Relaxed surfaces of YBiTe3 (R-3m)

Miller indices refer to the conventional cell with roughly a = 4.4 Å, c = 62.7 Å. A slab's termination, or an adsorbate's site, needn't be the most stable one. Unless it was free, the lattice is the bulk crystal's, which may come from another functional.

A (0001) slab (2 Bi, 6 Te and 2 Y atoms), relaxed in r2SCAN+rVV10:
10
Lattice="4.384 0 0 -2.192 3.7967 0 0 0 32.9998" pbc="T T F"
Te 0 0 7.62
Y 0 2.531 9.174
Te 2.192 1.266 11.154
Bi 0 0 13.237
Te 0 2.531 14.92
Te 2.192 1.266 18.08
Bi 0 0 19.762
Te 0 2.531 21.846
Y 2.192 1.266 23.826
Te 0 0 25.38

A (0001) slab with CO added as an adsorbate (6 Bi, 1 C, 1 O, 18 Te and 6 Y atoms), relaxed in r2SCAN+rVV10 with the first 15 atoms held:
32
Lattice="0 7.5933 0 -6.576 3.7967 0 0 0 32.9998" pbc="T T F"
Te 0 0 6.37
Te -2.192 3.797 6.37
Te -4.384 7.593 6.37
Y -4.384 2.531 7.924
Y 0 2.531 7.924
Y -2.192 6.328 7.924
Te -2.192 1.266 9.904
Te -4.384 5.062 9.904
Te 0 5.062 9.904
Bi 0 0 11.987
Bi -2.192 3.797 11.987
Bi -4.384 7.593 11.987
Te -4.384 2.531 13.67
Te 0 2.531 13.67
Te -2.192 6.328 13.67
Te -4.368 5.036 16.737
Te -6.561 8.831 16.737
Te -2.177 8.833 16.737
Bi -2.176 3.768 18.429
Bi -4.367 7.564 18.427
Bi -6.559 11.361 18.425
Te -6.56 6.3 20.515
Te -2.177 6.302 20.515
Te -4.37 10.097 20.515
Y -4.365 5.032 22.502
Y -6.562 8.829 22.502
Y -2.175 8.833 22.502
Te -2.176 3.768 24.063
Te -4.367 7.566 24.057
Te -6.56 11.36 24.059
C -5.819 5.88 27.134
O -0.212 2.641 27.282
